Relaxed structures from a DFT study of the reaction O-InMe2* + H2O → O-InMe(OH)* + CH4 (co-reactant's ligand exchange; following O-H* + InMe3 → O-InMe2* + CH4; the grafted In is bonded to one O and one OH of the surface) on α-cristobalite SiO2(101) with 4.9 single silanols per nm²

They can include metastable forms and reference structures, such as a clean host or a free molecule. Learned potentials proposed many of the starting structures, and made any amorphous part.

A slab (C2H21InO64Si32), relaxed in r2SCAN+rVV10 with the first 40 atoms held:
120
Lattice="12.8567 0 0 -2.0524 12.6918 0 0 0 25" pbc="T T F"
H 7.08 2.814 6
H 3.353 5.987 6
H -0.375 9.16 6
H 8.755 12.333 6
H 1.73 0.184 6.474
H 10.859 3.357 6.474
H 7.132 6.53 6.474
H 3.405 9.703 6.474
O 5.86 1.102 7.332
O 2.133 4.275 7.332
O 11.262 7.448 7.332
O 7.535 10.621 7.332
Si 6.589 2.542 7.355
Si 2.862 5.715 7.355
Si -0.866 8.888 7.355
Si 8.264 12.061 7.355
Si 2.254 0.294 7.843
O 9.266 0.518 7.774
Si 11.383 3.467 7.843
O 5.539 3.691 7.774
Si 7.656 6.64 7.843
O 1.812 6.864 7.774
Si 3.929 9.813 7.843
O 10.942 10.037 7.774
O 0 2.816 7.898
O 9.129 5.989 7.898
O 5.402 9.162 7.898
O 1.675 12.335 7.898
Si 5.232 0.017 8.345
O 2.383 1.84 8.29
Si 1.505 3.19 8.345
O 11.512 5.013 8.29
Si 10.634 6.363 8.345
O 7.785 8.186 8.29
Si 6.907 9.536 8.345
O 4.058 11.358 8.29
O 7.806 2.577 8.414
O 4.078 5.75 8.414
O 0.351 8.923 8.414
O 9.48 12.096 8.414
Si 9.105 1.719 8.854
O 10.406 2.675 8.865
Si 5.376 4.891 8.859
O 6.68 5.845 8.865
Si 1.651 8.07 8.863
O 2.959 9.017 8.861
Si 10.777 11.237 8.852
O -0.777 12.193 8.863
O 5.283 0.648 9.825
O 1.512 3.829 9.825
O 10.642 6.993 9.83
O 6.948 10.179 9.819
O 10.548 10.661 10.341
O 8.914 1.146 10.355
O 5.174 4.333 10.365
O 1.467 7.563 10.389
Si 4.555 0.388 11.238
O 0.011 2.202 11.247
O 5.475 8.491 11.203
Si 6.248 9.916 11.236
O 1.703 11.68 11.176
Si 0.831 3.6 11.265
O 9.163 5.347 11.255
Si 9.958 6.761 11.267
O 3.562 1.63 11.521
O 5.212 11.119 11.537
O -0.154 4.837 11.597
O 8.943 7.977 11.591
Si 9.357 1.355 11.899
Si 5.606 4.524 11.917
Si 1.893 7.802 11.94
Si 11.032 10.879 11.872
O -0.361 10.264 12.093
O 10.827 0.766 12.182
O 7.088 3.947 12.178
O 3.369 7.199 12.211
O -1.711 12.451 12.23
O 9.443 2.919 12.284
O 5.692 6.089 12.316
O 5.703 0.385 12.396
Si 12.382 1.141 12.384
O 1.992 3.588 12.391
Si 8.639 4.313 12.398
O 11.109 6.784 12.403
Si 4.933 7.508 12.382
O 1.993 9.351 12.376
O 7.383 9.958 12.388
Si 1.155 10.752 12.418
Si 3.301 2.69 12.718
Si 8.713 9.102 12.736
Si 4.986 12.228 12.688
O 8.295 0.539 12.82
O 4.564 3.702 12.847
Si -0.405 5.949 12.75
O 9.974 10.104 12.83
O 0.839 6.973 12.853
O -0.211 1.802 13.85
O 5.247 8.262 13.804
O 1.338 11.586 13.763
O 8.885 4.998 13.857
H 3.133 0.895 14.025
O 2.949 1.853 14.067
H 6.163 8.188 14.115
H 5.035 10.469 14.075
O 4.715 11.387 14.093
H 0.709 1.765 14.151
H 9.795 4.958 14.184
O -0.746 5.213 14.164
O 8.346 8.375 14.15
H -0.34 4.356 14.333
H 8.742 7.515 14.328
H 3.336 8.698 15.228
H 5.419 1.226 15.421
In 2.66 11.318 15.392
H 1.598 8.859 15.535
C 2.586 9.223 15.817
C 5.02 0.579 16.202
H 4.086 1.009 16.559
H 2.756 9.02 16.874
H 5.731 0.532 17.026

A slab (C2H23InO65Si32), relaxed in r2SCAN+rVV10 with the first 40 atoms held:
123
Lattice="12.8567 0 0 -2.0524 12.6918 0 0 0 25" pbc="T T F"
H 7.08 2.814 6
H 3.353 5.987 6
H -0.375 9.16 6
H 8.755 12.333 6
H 1.73 0.184 6.474
H 10.859 3.357 6.474
H 7.132 6.53 6.474
H 3.405 9.703 6.474
O 5.86 1.102 7.332
O 2.133 4.275 7.332
O 11.262 7.448 7.332
O 7.535 10.621 7.332
Si 6.589 2.542 7.355
Si 2.862 5.715 7.355
Si -0.866 8.888 7.355
Si 8.264 12.061 7.355
Si 2.254 0.294 7.843
O 9.266 0.518 7.774
Si 11.383 3.467 7.843
O 5.539 3.691 7.774
Si 7.656 6.64 7.843
O 1.812 6.864 7.774
Si 3.929 9.813 7.843
O 10.942 10.037 7.774
O 0 2.816 7.898
O 9.129 5.989 7.898
O 5.402 9.162 7.898
O 1.675 12.335 7.898
Si 5.232 0.017 8.345
O 2.383 1.84 8.29
Si 1.505 3.19 8.345
O 11.512 5.013 8.29
Si 10.634 6.363 8.345
O 7.785 8.186 8.29
Si 6.907 9.536 8.345
O 4.058 11.358 8.29
O 7.806 2.577 8.414
O 4.078 5.75 8.414
O 0.351 8.923 8.414
O 9.48 12.096 8.414
Si 9.106 1.72 8.852
O 10.407 2.676 8.863
Si 5.375 4.888 8.855
O 6.677 5.848 8.867
Si 1.646 8.069 8.854
O 2.961 9.008 8.866
Si 10.781 11.239 8.85
O -0.775 12.195 8.863
O 5.302 0.654 9.821
O 1.544 3.846 9.815
O 10.649 7.002 9.827
O 6.901 10.131 9.848
O 5.175 4.298 10.349
O 10.585 10.672 10.347
O 8.933 1.151 10.356
O 1.397 7.539 10.36
O 0.091 2.161 11.199
O 9.183 5.345 11.234
O 1.86 11.6 11.189
Si 4.626 0.354 11.251
Si 0.881 3.573 11.252
Si 9.995 6.746 11.275
Si 6.313 9.921 11.333
O 5.545 8.496 11.422
O 3.566 1.539 11.547
O -0.134 4.774 11.603
O 8.995 7.957 11.652
O 5.296 11.125 11.685
Si 9.429 1.372 11.883
Si 5.642 4.455 11.891
Si 1.898 7.712 11.888
Si -1.722 10.884 11.858
O 3.364 7.034 12.011
O -0.256 10.261 12.036
O 10.898 0.758 12.129
O 7.134 3.885 12.113
O -1.62 12.451 12.239
O 9.537 2.94 12.26
O 5.716 6.016 12.307
O 5.778 0.423 12.394
Si 12.449 1.128 12.352
O 2.049 3.56 12.371
Si 8.67 4.297 12.366
O 11.157 6.735 12.397
Si 4.884 7.39 12.392
O 2.061 9.242 12.373
O 7.52 9.982 12.406
Si 1.272 10.676 12.413
Si 3.334 2.636 12.714
O 8.385 0.597 12.844
O 4.62 3.619 12.83
Si -0.375 5.882 12.76
Si 8.84 9.116 12.772
O 10.104 10.111 12.835
Si 5.061 12.297 12.779
O 0.883 6.895 12.854
O -0.17 1.832 13.806
O 8.853 4.991 13.831
O 1.457 11.481 13.773
O 4.972 7.984 13.917
H 3.172 0.897 14.09
H 0.742 1.786 14.131
O 2.955 1.846 14.086
H 9.75 4.977 14.189
O -0.701 5.14 14.172
H -0.409 4.226 14.263
H 8.581 7.519 14.329
O 8.621 8.479 14.254
O 4.782 11.646 14.253
H 4.269 7.733 14.525
H 5.487 11.039 14.665
H 5.924 9.134 14.854
H 2.494 8.668 15.071
H 7.232 9.8 15.261
O 6.276 9.898 15.354
In 2.772 11.333 15.414
H 5.216 1.303 15.66
C 2.831 9.247 15.933
H 3.833 8.956 16.247
C 4.84 0.561 16.362
H 3.84 0.856 16.68
H 2.147 9.054 16.76
H 5.494 0.532 17.233

A slab (C2H23InO65Si32), relaxed in r2SCAN+rVV10 with the first 40 atoms held:
123
Lattice="12.8567 0 0 -2.0524 12.6918 0 0 0 25" pbc="T T F"
H 7.08 2.814 6
H 3.353 5.987 6
H -0.375 9.16 6
H 8.755 12.333 6
H 1.73 0.184 6.474
H 10.859 3.357 6.474
H 7.132 6.53 6.474
H 3.405 9.703 6.474
O 5.86 1.102 7.332
O 2.133 4.275 7.332
O 11.262 7.448 7.332
O 7.535 10.621 7.332
Si 6.589 2.542 7.355
Si 2.862 5.715 7.355
Si -0.866 8.888 7.355
Si 8.264 12.061 7.355
Si 2.254 0.294 7.843
O 9.266 0.518 7.774
Si 11.383 3.467 7.843
O 5.539 3.691 7.774
Si 7.656 6.64 7.843
O 1.812 6.864 7.774
Si 3.929 9.813 7.843
O 10.942 10.037 7.774
O 0 2.816 7.898
O 9.129 5.989 7.898
O 5.402 9.162 7.898
O 1.675 12.335 7.898
Si 5.232 0.017 8.345
O 2.383 1.84 8.29
Si 1.505 3.19 8.345
O 11.512 5.013 8.29
Si 10.634 6.363 8.345
O 7.785 8.186 8.29
Si 6.907 9.536 8.345
O 4.058 11.358 8.29
O 7.806 2.577 8.414
O 4.078 5.75 8.414
O 0.351 8.923 8.414
O 9.48 12.096 8.414
Si 9.106 1.72 8.849
Si 10.78 11.239 8.848
O 10.406 2.678 8.864
Si 5.376 4.888 8.855
O 6.678 5.846 8.865
Si 1.652 8.069 8.861
O 2.958 9.017 8.862
O -0.777 12.196 8.864
O 5.289 0.66 9.818
O 1.52 3.84 9.821
O 10.631 7.003 9.83
O 6.91 10.172 9.827
O 8.937 1.133 10.346
O 5.182 4.286 10.343
O 10.572 10.656 10.339
O 1.463 7.546 10.38
Si 4.576 0.399 11.238
O 0.029 2.221 11.25
O 1.753 11.675 11.182
Si 0.851 3.617 11.266
O 9.156 5.377 11.269
Si 9.968 6.776 11.279
O 5.478 8.528 11.299
Si 6.24 9.953 11.273
O 3.557 1.621 11.52
O -0.136 4.849 11.604
O 8.967 7.996 11.642
O 5.232 11.17 11.601
Si 9.406 1.371 11.876
Si 5.635 4.489 11.886
Si 1.923 7.778 11.922
Si -1.761 10.897 11.853
O 7.116 3.902 12.147
O -0.308 10.269 12.085
O 10.867 0.758 12.175
O 9.515 2.942 12.222
O 5.735 6.061 12.231
O 3.384 7.138 12.17
O -1.651 12.47 12.193
O 2.043 9.326 12.345
O 5.722 0.435 12.392
Si 12.421 1.143 12.373
O 2.016 3.602 12.388
Si 8.658 4.301 12.383
O 11.128 6.795 12.405
Si 4.942 7.455 12.402
O 7.427 10.015 12.377
Si 1.22 10.733 12.417
Si 3.318 2.691 12.712
Si 8.754 9.172 12.727
Si 5.012 12.307 12.734
O 8.343 0.601 12.828
O 4.593 3.687 12.834
Si -0.386 5.962 12.755
O 10.031 10.148 12.831
O 0.862 6.979 12.857
O 1.416 11.539 13.774
O -0.176 1.77 13.855
O 8.884 4.933 13.866
O 5.21 8.049 13.891
H 3.183 0.923 14.065
H 0.751 1.757 14.139
O 2.951 1.87 14.068
H 9.797 4.924 14.182
O -0.737 5.238 14.173
H 6.122 7.99 14.198
O 8.382 8.557 14.208
O 4.765 11.608 14.193
H -0.279 4.419 14.385
H 8.931 7.849 14.559
H 5.568 11.229 14.65
H 2.18 8.673 15.123
H 7.386 9.986 15.138
In 2.745 11.29 15.406
H 7.577 11.486 15.389
O 6.926 10.78 15.455
H 5.283 1.247 15.557
H 3.783 8.818 15.856
C 2.766 9.204 15.873
C 4.907 0.543 16.299
H 3.931 0.885 16.638
H 2.33 9.033 16.857
H 5.59 0.526 17.148

A slab (C2H23InO65Si32), relaxed in r2SCAN+rVV10 with the first 40 atoms held:
123
Lattice="12.8567 0 0 -2.0524 12.6918 0 0 0 25" pbc="T T F"
H 7.08 2.814 6
H 3.353 5.987 6
H -0.375 9.16 6
H 8.755 12.333 6
H 1.73 0.184 6.474
H 10.859 3.357 6.474
H 7.132 6.53 6.474
H 3.405 9.703 6.474
O 5.86 1.102 7.332
O 2.133 4.275 7.332
O 11.262 7.448 7.332
O 7.535 10.621 7.332
Si 6.589 2.542 7.355
Si 2.862 5.715 7.355
Si -0.866 8.888 7.355
Si 8.264 12.061 7.355
Si 2.254 0.294 7.843
O 9.266 0.518 7.774
Si 11.383 3.467 7.843
O 5.539 3.691 7.774
Si 7.656 6.64 7.843
O 1.812 6.864 7.774
Si 3.929 9.813 7.843
O 10.942 10.037 7.774
O 0 2.816 7.898
O 9.129 5.989 7.898
O 5.402 9.162 7.898
O 1.675 12.335 7.898
Si 5.232 0.017 8.345
O 2.383 1.84 8.29
Si 1.505 3.19 8.345
O 11.512 5.013 8.29
Si 10.634 6.363 8.345
O 7.785 8.186 8.29
Si 6.907 9.536 8.345
O 4.058 11.358 8.29
O 7.806 2.577 8.414
O 4.078 5.75 8.414
O 0.351 8.923 8.414
O 9.48 12.096 8.414
Si 10.781 11.239 8.85
Si 9.106 1.72 8.852
O 10.407 2.676 8.863
Si 5.375 4.889 8.856
O 6.677 5.847 8.866
Si 1.646 8.069 8.854
O 2.961 9.009 8.866
O -0.775 12.195 8.863
O 5.301 0.653 9.821
O 1.542 3.844 9.816
O 10.651 7.002 9.827
O 6.904 10.135 9.847
O 5.175 4.301 10.35
O 10.583 10.67 10.345
O 8.933 1.151 10.356
O 1.401 7.54 10.36
Si 4.621 0.354 11.249
O 0.086 2.164 11.203
O 9.184 5.342 11.231
O 1.847 11.604 11.188
Si 0.879 3.574 11.254
Si 9.993 6.745 11.272
Si 6.307 9.915 11.328
O 5.539 8.489 11.397
O 3.566 1.544 11.544
O -0.134 4.778 11.606
O 8.99 7.955 11.646
O 5.291 11.119 11.684
Si 9.425 1.371 11.884
Si 5.64 4.46 11.893
Si 1.895 7.716 11.89
Si -1.73 10.882 11.858
O 3.36 7.041 12.026
O -0.264 10.259 12.042
O 10.894 0.758 12.133
O 7.132 3.89 12.116
O -1.625 12.449 12.237
O 9.531 2.937 12.263
O 5.714 6.02 12.31
O 5.773 0.418 12.393
Si 12.446 1.128 12.354
O 2.046 3.56 12.373
Si 8.669 4.298 12.366
O 11.153 6.737 12.397
Si 4.885 7.397 12.389
O 2.057 9.247 12.371
O 7.507 9.967 12.41
Si 1.263 10.679 12.412
Si 3.333 2.638 12.714
O 8.38 0.592 12.841
O 4.618 3.622 12.831
Si -0.379 5.887 12.76
Si 8.833 9.108 12.771
O 10.092 10.111 12.832
Si 5.056 12.292 12.776
O 0.877 6.902 12.855
O -0.171 1.826 13.81
O 8.855 4.996 13.829
O 1.449 11.485 13.772
O 4.994 8.007 13.905
H 3.171 0.893 14.083
H 0.742 1.781 14.132
O 2.958 1.843 14.085
H 9.754 4.986 14.184
O -0.709 5.149 14.173
H -0.403 4.24 14.277
H 8.576 7.503 14.317
O 8.628 8.462 14.25
O 4.775 11.643 14.252
H 4.263 7.827 14.507
H 5.483 11.047 14.668
H 5.979 9.146 14.851
H 2.5 8.659 15.038
H 7.249 9.85 15.314
O 6.288 9.913 15.37
In 2.764 11.323 15.411
H 5.207 1.29 15.68
C 2.832 9.231 15.907
H 3.836 8.944 16.222
C 4.829 0.542 16.376
H 3.828 0.834 16.691
H 2.147 9.021 16.729
H 5.479 0.507 17.249

A slab (C2H21InO64Si32), relaxed in r2SCAN+rVV10 with the first 40 atoms held:
120
Lattice="12.8567 0 0 -2.0524 12.6918 0 0 0 25" pbc="T T F"
H 7.08 2.814 6
H 3.353 5.987 6
H -0.375 9.16 6
H 8.755 12.333 6
H 1.73 0.184 6.474
H 10.859 3.357 6.474
H 7.132 6.53 6.474
H 3.405 9.703 6.474
O 5.86 1.102 7.332
O 2.133 4.275 7.332
O 11.262 7.448 7.332
O 7.535 10.621 7.332
Si 6.589 2.542 7.355
Si 2.862 5.715 7.355
Si -0.866 8.888 7.355
Si 8.264 12.061 7.355
Si 2.254 0.294 7.843
O 9.266 0.518 7.774
Si 11.383 3.467 7.843
O 5.539 3.691 7.774
Si 7.656 6.64 7.843
O 1.812 6.864 7.774
Si 3.929 9.813 7.843
O 10.942 10.037 7.774
O 0 2.816 7.898
O 9.129 5.989 7.898
O 5.402 9.162 7.898
O 1.675 12.335 7.898
Si 5.232 0.017 8.345
O 2.383 1.84 8.29
Si 1.505 3.19 8.345
O 11.512 5.013 8.29
Si 10.634 6.363 8.345
O 7.785 8.186 8.29
Si 6.907 9.536 8.345
O 4.058 11.358 8.29
O 7.806 2.577 8.414
O 4.078 5.75 8.414
O 0.351 8.923 8.414
O 9.48 12.096 8.414
Si 9.106 1.72 8.854
O 10.407 2.674 8.865
Si 5.375 4.892 8.86
O 6.68 5.844 8.866
Si 1.646 8.069 8.856
O 2.96 9.01 8.865
Si 10.78 11.239 8.851
O -0.775 12.195 8.862
O 5.289 0.636 9.831
O 1.533 3.838 9.819
O 10.641 6.996 9.828
O 6.964 10.142 9.837
O 10.572 10.671 10.344
O 8.915 1.154 10.358
O 5.166 4.35 10.373
O 1.4 7.545 10.365
O 0.049 2.171 11.205
O 9.177 5.336 11.247
O 1.773 11.621 11.197
Si 4.591 0.348 11.253
Si 0.853 3.578 11.252
Si 9.972 6.751 11.272
O 5.506 8.467 11.259
Si 6.304 9.879 11.276
O 3.575 1.566 11.553
O -0.152 4.79 11.595
O 8.963 7.962 11.622
O 5.273 11.093 11.567
Si 9.383 1.361 11.896
Si 5.606 4.51 11.926
Si 1.874 7.732 11.901
Si 11.07 10.885 11.872
O 3.345 7.078 12.057
O -0.324 10.257 12.085
O 10.857 0.768 12.152
O 7.094 3.937 12.152
O -1.667 12.456 12.241
O 9.459 2.922 12.297
O 5.749 0.36 12.402
Si 12.411 1.138 12.36
O 2.014 3.557 12.377
Si 8.641 4.311 12.39
O 5.669 6.063 12.387
O 11.134 6.751 12.395
Si 4.875 7.467 12.363
O 2.013 9.269 12.376
O 7.424 9.902 12.437
Si 1.204 10.69 12.426
Si 3.313 2.654 12.723
Si 5.041 12.217 12.698
O 8.338 0.538 12.829
O 4.581 3.657 12.849
Si -0.401 5.895 12.754
Si 8.786 9.08 12.792
O 10.009 10.133 12.826
O 0.855 6.908 12.856
O -0.199 1.842 13.813
O 8.837 5.01 13.849
O 5.045 8.29 13.77
O 1.404 11.497 13.786
H 3.139 0.892 14.068
H 0.714 1.798 14.133
O 2.944 1.846 14.088
H 5.133 10.481 14.101
O 4.784 11.389 14.116
H 9.744 5.049 14.183
O -0.733 5.145 14.161
O 8.674 8.385 14.245
H -0.444 4.229 14.25
H 8.466 7.446 14.274
H 4.623 7.927 14.554
H 2.566 8.654 15.059
H 5.388 1.27 15.396
In 2.759 11.329 15.384
C 2.819 9.254 15.933
C 5.054 0.602 16.19
H 3.802 8.98 16.322
H 4.118 0.985 16.591
H 2.084 9.053 16.712
H 5.803 0.585 16.981

A slab (CH19InO65Si32), relaxed in r2SCAN+rVV10 with the first 40 atoms held:
118
Lattice="12.8567 0 0 -2.0524 12.6918 0 0 0 25" pbc="T T F"
H 7.08 2.814 6
H 3.353 5.987 6
H -0.375 9.16 6
H 8.755 12.333 6
H 1.73 0.184 6.474
H 10.859 3.357 6.474
H 7.132 6.53 6.474
H 3.405 9.703 6.474
O 5.86 1.102 7.332
O 2.133 4.275 7.332
O 11.262 7.448 7.332
O 7.535 10.621 7.332
Si 6.589 2.542 7.355
Si 2.862 5.715 7.355
Si -0.866 8.888 7.355
Si 8.264 12.061 7.355
Si 2.254 0.294 7.843
O 9.266 0.518 7.774
Si 11.383 3.467 7.843
O 5.539 3.691 7.774
Si 7.656 6.64 7.843
O 1.812 6.864 7.774
Si 3.929 9.813 7.843
O 10.942 10.037 7.774
O 0 2.816 7.898
O 9.129 5.989 7.898
O 5.402 9.162 7.898
O 1.675 12.335 7.898
Si 5.232 0.017 8.345
O 2.383 1.84 8.29
Si 1.505 3.19 8.345
O 11.512 5.013 8.29
Si 10.634 6.363 8.345
O 7.785 8.186 8.29
Si 6.907 9.536 8.345
O 4.058 11.358 8.29
O 7.806 2.577 8.414
O 4.078 5.75 8.414
O 0.351 8.923 8.414
O 9.48 12.096 8.414
Si 9.108 1.72 8.854
O 10.407 2.678 8.865
Si 5.378 4.893 8.856
O 6.68 5.849 8.863
Si 1.65 8.065 8.854
O 2.954 9.019 8.863
Si 10.777 11.236 8.852
O -0.776 12.191 8.864
O 5.222 0.644 9.837
O 1.52 3.839 9.817
O 10.655 7.007 9.823
O 6.955 10.179 9.82
O 10.546 10.654 10.339
O 8.94 1.15 10.36
O 5.195 4.34 10.363
O 1.463 7.487 10.35
O 0.082 2.17 11.247
O 9.194 5.345 11.234
O 5.454 8.524 11.206
Si 6.262 9.926 11.242
Si 4.541 0.422 11.289
Si 0.854 3.596 11.261
Si 9.979 6.763 11.26
O 1.694 11.71 11.276
O -0.178 4.8 11.583
O 8.953 7.966 11.591
O 5.248 11.146 11.551
O 3.582 1.663 11.656
Si 9.413 1.369 11.896
Si 5.654 4.557 11.903
Si 1.918 7.72 11.889
Si 11.051 10.849 11.867
O -0.349 10.2 12.058
O 10.881 0.776 12.183
O 7.127 3.951 12.163
O 3.395 7.115 12.154
O -1.674 12.415 12.235
O 9.493 2.932 12.28
O 5.778 6.129 12.279
O 2.038 9.281 12.259
O 5.739 0.41 12.397
Si 12.447 1.12 12.39
O 2.013 3.647 12.379
Si 8.676 4.319 12.384
O 11.131 6.781 12.395
Si 4.939 7.501 12.362
O 7.393 9.943 12.399
Si 1.17 10.652 12.413
Si -0.397 5.919 12.735
Si 8.727 9.085 12.742
Si 5.028 12.275 12.678
O 8.347 0.564 12.826
Si 3.325 2.792 12.805
O 0.869 6.92 12.83
O 9.988 10.086 12.83
O 4.604 3.792 12.857
O 8.922 5.015 13.841
O 5.188 8.243 13.806
O -0.133 1.782 13.85
O 1.334 11.281 13.857
H 6.092 8.157 14.144
H 5.11 10.55 14.12
O 4.75 11.452 14.105
H 0.791 1.765 14.152
O 2.94 2.163 14.23
H 9.835 4.978 14.16
O -0.744 5.192 14.153
O 8.37 8.352 14.155
H -0.332 4.337 14.324
H 8.731 7.468 14.294
H 3.603 1.619 14.749
In 2.735 11.416 15.298
O 4.655 0.728 15.537
H 3.564 8.97 15.985
H 5.128 1.129 16.269
C 3.256 9.814 16.601
H 2.396 9.528 17.202
H 4.075 10.111 17.254

A slab (CH19InO65Si32), relaxed in r2SCAN+rVV10 with the first 40 atoms held:
118
Lattice="12.8567 0 0 -2.0524 12.6918 0 0 0 25" pbc="T T F"
H 7.08 2.814 6
H 3.353 5.987 6
H -0.375 9.16 6
H 8.755 12.333 6
H 1.73 0.184 6.474
H 10.859 3.357 6.474
H 7.132 6.53 6.474
H 3.405 9.703 6.474
O 5.86 1.102 7.332
O 2.133 4.275 7.332
O 11.262 7.448 7.332
O 7.535 10.621 7.332
Si 6.589 2.542 7.355
Si 2.862 5.715 7.355
Si -0.866 8.888 7.355
Si 8.264 12.061 7.355
Si 2.254 0.294 7.843
O 9.266 0.518 7.774
Si 11.383 3.467 7.843
O 5.539 3.691 7.774
Si 7.656 6.64 7.843
O 1.812 6.864 7.774
Si 3.929 9.813 7.843
O 10.942 10.037 7.774
O 0 2.816 7.898
O 9.129 5.989 7.898
O 5.402 9.162 7.898
O 1.675 12.335 7.898
Si 5.232 0.017 8.345
O 2.383 1.84 8.29
Si 1.505 3.19 8.345
O 11.512 5.013 8.29
Si 10.634 6.363 8.345
O 7.785 8.186 8.29
Si 6.907 9.536 8.345
O 4.058 11.358 8.29
O 7.806 2.577 8.414
O 4.078 5.75 8.414
O 0.351 8.923 8.414
O 9.48 12.096 8.414
Si 10.779 11.239 8.849
Si 9.105 1.72 8.851
O 10.408 2.674 8.865
Si 5.376 4.894 8.864
O 6.684 5.842 8.863
Si 1.646 8.066 8.852
O 2.956 9.013 8.866
O -0.775 12.193 8.863
O 5.293 0.632 9.835
O 1.54 3.825 9.827
O 10.632 6.992 9.832
O 6.978 10.149 9.831
O 1.398 7.515 10.35
O 10.562 10.675 10.343
O 8.91 1.144 10.351
O 5.167 4.375 10.383
O 0.051 2.167 11.214
O 5.537 8.428 11.214
O 1.747 11.637 11.191
Si 4.594 0.347 11.257
Si 0.867 3.567 11.265
O 9.207 5.327 11.281
Si 9.985 6.75 11.288
Si 6.307 9.849 11.258
O 5.261 11.059 11.541
O 3.599 1.572 11.581
O -0.129 4.786 11.612
O 8.974 7.957 11.649
Si 9.383 1.343 11.886
Si 5.618 4.547 11.935
Si 1.896 7.71 11.876
Si 11.064 10.883 11.867
O 3.367 7.074 12.034
O 10.859 0.747 12.133
O 7.098 3.941 12.14
O -0.334 10.239 12.067
O -1.655 12.451 12.245
O 9.451 2.898 12.298
O 2.022 9.26 12.313
O 5.744 0.311 12.416
Si 12.407 1.127 12.358
O 2.019 3.527 12.4
Si 8.645 4.296 12.407
O 5.695 6.09 12.415
O 11.165 6.761 12.392
Si 4.886 7.495 12.383
O 7.419 9.894 12.427
Si 1.195 10.66 12.384
Si 3.346 2.667 12.747
Si 5.051 12.178 12.673
O 8.342 0.502 12.813
Si -0.378 5.9 12.762
Si 8.784 9.089 12.802
O 10.009 10.139 12.831
O 4.59 3.692 12.855
O 0.883 6.913 12.86
O -0.231 1.824 13.819
O 5.025 8.346 13.754
O 1.402 11.413 13.782
O 8.815 4.956 13.881
H 5.183 10.422 14.049
H 3.171 0.9 14.078
O 3.045 1.861 14.134
O 4.811 11.327 14.091
H 0.668 1.773 14.171
H 9.715 5.087 14.204
O -0.703 5.169 14.179
H -0.428 4.25 14.274
O 8.7 8.443 14.278
H 8.165 7.653 14.397
H 4.242 8.492 14.37
H 2.283 8.641 15.086
In 2.82 11.127 15.246
O 3.097 9.107 15.304
H 5.84 0.632 16.415
H 4.09 0.552 16.706
C 2.963 12.672 16.698
H 3.15 12.252 17.683

A slab (CH19InO65Si32), relaxed in r2SCAN+rVV10 with the first 40 atoms held:
118
Lattice="12.8567 0 0 -2.0524 12.6918 0 0 0 25" pbc="T T F"
H 7.08 2.814 6
H 3.353 5.987 6
H -0.375 9.16 6
H 8.755 12.333 6
H 1.73 0.184 6.474
H 10.859 3.357 6.474
H 7.132 6.53 6.474
H 3.405 9.703 6.474
O 5.86 1.102 7.332
O 2.133 4.275 7.332
O 11.262 7.448 7.332
O 7.535 10.621 7.332
Si 6.589 2.542 7.355
Si 2.862 5.715 7.355
Si -0.866 8.888 7.355
Si 8.264 12.061 7.355
Si 2.254 0.294 7.843
O 9.266 0.518 7.774
Si 11.383 3.467 7.843
O 5.539 3.691 7.774
Si 7.656 6.64 7.843
O 1.812 6.864 7.774
Si 3.929 9.813 7.843
O 10.942 10.037 7.774
O 0 2.816 7.898
O 9.129 5.989 7.898
O 5.402 9.162 7.898
O 1.675 12.335 7.898
Si 5.232 0.017 8.345
O 2.383 1.84 8.29
Si 1.505 3.19 8.345
O 11.512 5.013 8.29
Si 10.634 6.363 8.345
O 7.785 8.186 8.29
Si 6.907 9.536 8.345
O 4.058 11.358 8.29
O 7.806 2.577 8.414
O 4.078 5.75 8.414
O 0.351 8.923 8.414
O 9.48 12.096 8.414
Si 10.779 11.239 8.849
Si 9.105 1.719 8.852
O 10.408 2.673 8.865
Si 5.376 4.895 8.863
O 6.683 5.842 8.864
Si 1.645 8.066 8.854
O 2.956 9.013 8.865
O -0.775 12.194 8.863
O 5.289 0.636 9.833
O 1.537 3.824 9.828
O 10.635 6.992 9.83
O 6.971 10.149 9.833
O 10.57 10.673 10.344
O 8.909 1.145 10.352
O 5.17 4.373 10.383
O 1.395 7.518 10.352
O 0.049 2.162 11.213
O 5.528 8.428 11.212
O 1.743 11.638 11.188
Si 4.586 0.351 11.252
Si 0.859 3.565 11.263
O 9.196 5.324 11.266
Si 9.978 6.747 11.28
Si 6.301 9.847 11.261
O 3.589 1.575 11.572
O -0.144 4.777 11.609
O 8.965 7.953 11.635
O 5.258 11.058 11.553
Si 9.38 1.345 11.888
Si 5.614 4.548 11.936
Si 1.89 7.708 11.882
Si 11.065 10.88 11.871
O 3.36 7.063 12.028
O 10.854 0.748 12.14
O -0.331 10.242 12.083
O 7.094 3.945 12.154
O -1.661 12.448 12.249
O 9.448 2.9 12.299
O 2.031 9.261 12.304
O 5.74 0.326 12.407
Si 12.404 1.125 12.359
O 2.01 3.528 12.401
Si 8.643 4.3 12.402
O 5.691 6.091 12.413
O 11.149 6.754 12.392
Si 4.875 7.492 12.378
O 7.416 9.889 12.429
Si 1.204 10.656 12.384
Si 3.338 2.668 12.741
Si 5.041 12.188 12.672
O 8.336 0.507 12.815
Si -0.39 5.897 12.757
O 0.869 6.905 12.849
Si 8.782 9.08 12.794
O 10.003 10.134 12.827
O 4.583 3.693 12.852
O 5.011 8.346 13.745
O -0.231 1.824 13.819
O 1.427 11.424 13.774
O 8.835 4.975 13.869
H 3.165 0.895 14.062
O 3.041 1.856 14.127
H 5.157 10.452 14.081
O 4.781 11.355 14.099
H 0.674 1.786 14.158
H 9.743 5.081 14.18
O -0.724 5.16 14.171
H -0.443 4.243 14.263
H 8.28 7.552 14.339
O 8.697 8.415 14.263
H 4.239 8.486 14.369
O 3.134 9.145 15.324
In 2.802 11.156 15.262
H 3.117 8.76 16.203
H 4.038 0.626 16.639
H 5.812 0.58 16.589
C 2.86 12.68 16.749
H 2.883 12.248 17.746
